Relaxed structures: Fm-3m SrS(100) on R-3m NaLuS2(10-14)

8 cells of SrS(100) on 5 of NaLuS2(10-14), with [011] along [3-2-1-1]; the film is strained by +3.9% and +1.4% in the plane and −0.7% along its normal. The learned potential PET-MAD placed the film on the substrate, for up to three pairs of terminations. DFT then relaxed up to 6 Å on each side of the interface, with the rest of the substrate held and the rest of the film rigid, and the same atoms of each slab alone.

The interface (35 Lu, 35 Na, 118 S and 48 Sr atoms), relaxed in r2SCAN+rVV10:
236
Lattice="3.8648 7.9165 0 -15.4593 7.9165 0 0 0 48" pbc="T T F"
S -9.658 6.633 6.656
S -5.793 6.633 6.656
S -1.929 6.633 6.656
S 1.936 6.633 6.656
S -9.658 14.549 6.656
Na -7.725 4.527 6.773
Na -3.861 4.527 6.773
Na 0.004 4.527 6.773
Na -11.59 12.443 6.773
Na -7.726 12.443 6.773
S -1.93 2.329 6.884
S -13.524 10.246 6.884
S -9.66 10.246 6.884
S -5.795 10.246 6.884
S -1.93 10.246 6.884
Lu 0.002 0.44 6.984
Lu -11.592 8.357 6.984
Lu -7.728 8.357 6.984
Lu -3.863 8.357 6.984
Lu 0.002 8.357 6.984
Na -9.662 6.378 9.537
Na -5.797 6.378 9.537
Na -1.932 6.378 9.537
Na 1.932 6.378 9.537
Na -9.662 14.295 9.537
S 0.001 0.579 9.553
Lu -1.932 2.466 9.556
S -11.593 8.496 9.553
S -7.728 8.496 9.553
S -3.863 8.496 9.553
S 0.001 8.496 9.553
Lu -13.526 10.383 9.556
Lu -9.661 10.383 9.556
Lu -5.797 10.383 9.556
Lu -1.932 10.383 9.556
S -7.729 4.301 9.653
S -3.864 4.301 9.653
S 0.001 4.301 9.653
S -11.594 12.217 9.653
S -7.729 12.217 9.653
Na 0 0.369 12.339
S -1.932 2.478 12.251
Lu -7.73 4.328 12.339
Lu -3.865 4.328 12.339
Lu 0 4.328 12.339
Na -11.595 8.286 12.339
Na -7.73 8.286 12.339
Na -3.865 8.286 12.339
Na 0 8.286 12.339
S -13.527 10.394 12.251
S -9.662 10.394 12.251
S -5.797 10.394 12.251
S -1.932 10.394 12.251
Lu -11.594 12.244 12.339
Lu -7.73 12.244 12.339
S -9.662 6.177 12.428
S -5.797 6.177 12.428
S -1.932 6.177 12.428
S 1.932 6.177 12.428
S -9.662 14.094 12.428
S -7.73 4.365 15.016
S -3.865 4.365 15.016
S 0 4.365 15.016
S -11.594 12.281 15.016
S -7.73 12.281 15.016
Na -1.932 2.256 15.104
Lu -9.662 6.214 15.104
Lu -5.797 6.214 15.104
Lu -1.932 6.214 15.104
Lu 1.932 6.214 15.104
Na -13.527 10.173 15.104
Na -9.662 10.173 15.104
Na -5.797 10.173 15.104
Na -1.932 10.173 15.104
Lu -9.662 14.131 15.104
S 0 0.148 15.192
S -11.595 8.064 15.192
S -7.73 8.064 15.192
S -3.865 8.064 15.192
S 0 8.064 15.192
S -9.662 6.252 17.78
S -5.797 6.252 17.78
S -1.932 6.252 17.78
S 1.932 6.251 17.78
S -9.662 14.168 17.78
Lu 0 0.185 17.869
Na -7.73 4.143 17.869
Na -3.865 4.143 17.869
Na 0 4.143 17.869
Lu -11.595 8.101 17.869
Lu -7.73 8.101 17.869
Lu -3.865 8.101 17.869
Lu 0 8.101 17.869
Na -11.594 12.059 17.869
Na -7.73 12.059 17.869
S -1.932 2.034 17.957
S -13.527 9.951 17.957
S -9.662 9.951 17.957
S -5.797 9.951 17.957
S -1.932 9.951 17.957
S -0.031 0.191 20.542
S -11.538 8.14 20.529
S -3.878 8.158 20.515
S -11.612 11.829 20.496
Lu -1.929 2.059 20.648
Na -1.857 6.001 20.646
S -7.728 8.134 20.552
S -0.009 8.164 20.55
Lu -13.539 9.898 20.613
Lu -9.606 9.992 20.619
Na -9.636 13.999 20.585
Na -9.641 6.025 20.66
Na -5.808 5.979 20.706
Na 1.839 6.027 20.657
Lu -5.835 10.016 20.664
Lu -1.939 10.023 20.692
S -7.74 11.894 20.724
S 0.033 3.826 20.773
S -3.821 3.922 20.788
S -3.9 11.82 20.802
Lu -11.593 12.008 22.955
Na -3.812 7.771 23.114
S -13.338 9.962 23.251
S -6.011 10.04 23.329
S -9.66 10.244 23.307
S -1.923 2.082 23.417
S -1.693 5.779 23.437
Na 3.646 7.806 23.45
Na -11.349 8.033 23.412
Na -0.09 8.021 23.427
S -1.96 10.07 23.36
Lu -7.87 12.173 23.419
S -9.815 13.888 23.371
Lu 0.154 3.806 23.471
Lu -3.69 4.105 23.455
S -9.63 5.83 23.532
Na -7.564 7.716 23.453
Lu -3.987 11.758 23.506
S -5.759 5.615 23.623
S 1.912 5.675 23.552
S 0.824 3.169 26.283
S -4.607 11.094 26.294
S -8.465 12.725 26.317
S -2.993 4.819 26.401
Sr 0.044 6.057 26.404
Sr -13.484 8.012 26.357
Sr -7.685 9.894 26.441
Sr -1.951 1.965 26.506
Sr -5.755 4.129 26.547
Sr -9.575 6.083 26.494
S 3.051 7.076 26.53
Sr -3.793 7.995 26.502
S -10.669 8.941 26.479
S -0.897 8.853 26.517
Sr -11.54 12.007 26.483
S -6.737 7.149 26.569
Sr 0.984 3.056 29.373
Sr -2.849 4.993 29.404
S -9.615 6.004 29.444
S 0.042 5.986 29.396
Sr 2.955 7.022 29.428
S -13.469 7.996 29.362
S -3.811 8.003 29.398
Sr -10.588 8.976 29.41
Sr -0.907 8.968 29.431
S -7.664 10.002 29.406
Sr -4.771 10.992 29.396
S -11.547 11.956 29.373
Sr -8.616 12.931 29.378
S -1.879 2.061 29.452
S -5.758 4.047 29.456
Sr -6.721 7.034 29.457
Sr -1.882 2.057 32.399
S 1.016 3.047 32.399
Sr -5.747 4.036 32.399
S -2.848 5.026 32.399
Sr -9.612 6.015 32.399
Sr 0.05 6.015 32.399
S -6.713 7.005 32.399
S 2.949 7.005 32.399
Sr -13.477 7.994 32.399
Sr -3.815 7.994 32.399
S -10.578 8.984 32.399
S -0.916 8.984 32.399
Sr -7.68 9.974 32.399
S -4.781 10.963 32.399
Sr -11.544 11.953 32.399
S -8.646 12.942 32.399
S -1.882 2.057 35.389
Sr 1.016 3.047 35.389
S -5.747 4.036 35.389
Sr -2.848 5.026 35.389
S -9.612 6.015 35.389
S 0.05 6.015 35.389
Sr -6.713 7.005 35.389
Sr 2.949 7.005 35.389
S -13.477 7.994 35.389
S -3.815 7.994 35.389
Sr -10.578 8.984 35.389
Sr -0.916 8.984 35.389
S -7.68 9.974 35.389
Sr -4.781 10.963 35.389
S -11.544 11.953 35.389
Sr -8.646 12.942 35.389
Sr -1.878 2.061 38.386
S 1.017 3.048 38.374
Sr -5.742 4.04 38.386
S -2.848 5.027 38.374
Sr -9.607 6.019 38.386
Sr 0.055 6.019 38.386
S -6.713 7.006 38.374
S 2.95 7.006 38.374
Sr -13.472 7.998 38.386
Sr -3.81 7.998 38.386
S -10.577 8.985 38.374
S -0.915 8.985 38.374
Sr -7.675 9.978 38.386
S -4.78 10.964 38.374
Sr -11.54 11.957 38.386
S -8.645 12.943 38.374
S -1.882 2.056 41.349
Sr 1.016 3.046 41.299
S -5.747 4.035 41.349
Sr -2.849 5.025 41.299
S -9.612 6.014 41.349
S 0.05 6.014 41.349
Sr -6.714 7.005 41.299
Sr 2.948 7.005 41.299
S -13.477 7.993 41.349
S -3.815 7.993 41.349
Sr -10.579 8.984 41.299
Sr -0.917 8.984 41.299
S -7.68 9.972 41.349
Sr -4.781 10.963 41.299
S -11.544 11.951 41.349
Sr -8.646 12.942 41.299

The strained slab of Fm-3m SrS(100) alone (48 S and 48 Sr atoms), relaxed in r2SCAN+rVV10:
96
Lattice="3.8648 7.9165 0 -15.4593 7.9165 0 0 0 28" pbc="T T F"
S 1.022 3.057 6.542
S -2.842 5.035 6.543
S -6.707 7.014 6.543
S 2.956 7.014 6.543
S -10.571 8.994 6.542
S -0.908 8.991 6.542
S -4.775 10.972 6.543
S -8.638 12.952 6.543
Sr -1.877 2.067 6.596
Sr -5.745 4.044 6.595
Sr -9.605 6.028 6.594
Sr 0.059 6.026 6.596
Sr -13.472 8.005 6.596
Sr -3.807 7.998 6.595
Sr -7.672 9.983 6.595
Sr -11.537 11.961 6.594
S -1.877 2.068 9.523
Sr 1.022 3.058 9.507
S -5.742 4.047 9.523
Sr -2.843 5.036 9.507
S -9.607 6.027 9.522
S 0.057 6.026 9.523
Sr -6.708 7.015 9.506
Sr 2.956 7.016 9.507
S -13.471 8.007 9.523
S -3.809 8.004 9.523
Sr -10.572 8.997 9.508
Sr -0.911 8.995 9.506
S -7.674 9.986 9.523
Sr -4.775 10.974 9.507
S -11.539 11.963 9.523
Sr -8.639 12.954 9.505
Sr -1.875 2.068 12.507
S 1.023 3.057 12.507
Sr -5.74 4.047 12.507
S -2.842 5.036 12.507
Sr -9.605 6.026 12.507
Sr 0.057 6.026 12.507
S -6.706 7.015 12.507
S 2.956 7.015 12.507
Sr -13.47 8.005 12.507
Sr -3.808 8.005 12.507
S -10.571 8.995 12.507
S -0.909 8.995 12.507
Sr -7.673 9.984 12.507
S -4.774 10.974 12.507
Sr -11.537 11.963 12.507
S -8.639 12.953 12.507
S -1.875 2.068 15.498
Sr 1.023 3.057 15.498
S -5.74 4.047 15.498
Sr -2.842 5.036 15.498
S -9.605 6.026 15.498
S 0.057 6.026 15.498
Sr -6.706 7.015 15.498
Sr 2.956 7.015 15.498
S -13.47 8.005 15.498
S -3.808 8.005 15.498
Sr -10.571 8.995 15.498
Sr -0.909 8.995 15.498
S -7.673 9.984 15.498
Sr -4.774 10.974 15.498
S -11.537 11.963 15.498
Sr -8.639 12.953 15.498
Sr -1.871 2.072 18.495
S 1.024 3.058 18.483
Sr -5.736 4.051 18.495
S -2.841 5.037 18.483
Sr -9.601 6.03 18.495
Sr 0.062 6.03 18.495
S -6.706 7.017 18.483
S 2.956 7.017 18.483
Sr -13.465 8.009 18.495
Sr -3.803 8.009 18.495
S -10.57 8.996 18.483
S -0.909 8.996 18.483
Sr -7.668 9.988 18.495
S -4.773 10.975 18.483
Sr -11.533 11.967 18.495
S -8.638 12.954 18.483
Sr 1.023 3.057 21.407
Sr -2.842 5.036 21.407
Sr -6.707 7.015 21.407
Sr 2.955 7.015 21.407
Sr -10.572 8.994 21.407
Sr -0.91 8.994 21.407
Sr -4.775 10.973 21.407
Sr -8.639 12.953 21.407
S -1.876 2.066 21.458
S -5.74 4.045 21.458
S -9.605 6.025 21.458
S 0.057 6.025 21.458
S -13.47 8.004 21.458
S -3.808 8.004 21.458
S -7.673 9.983 21.458
S -11.538 11.962 21.458
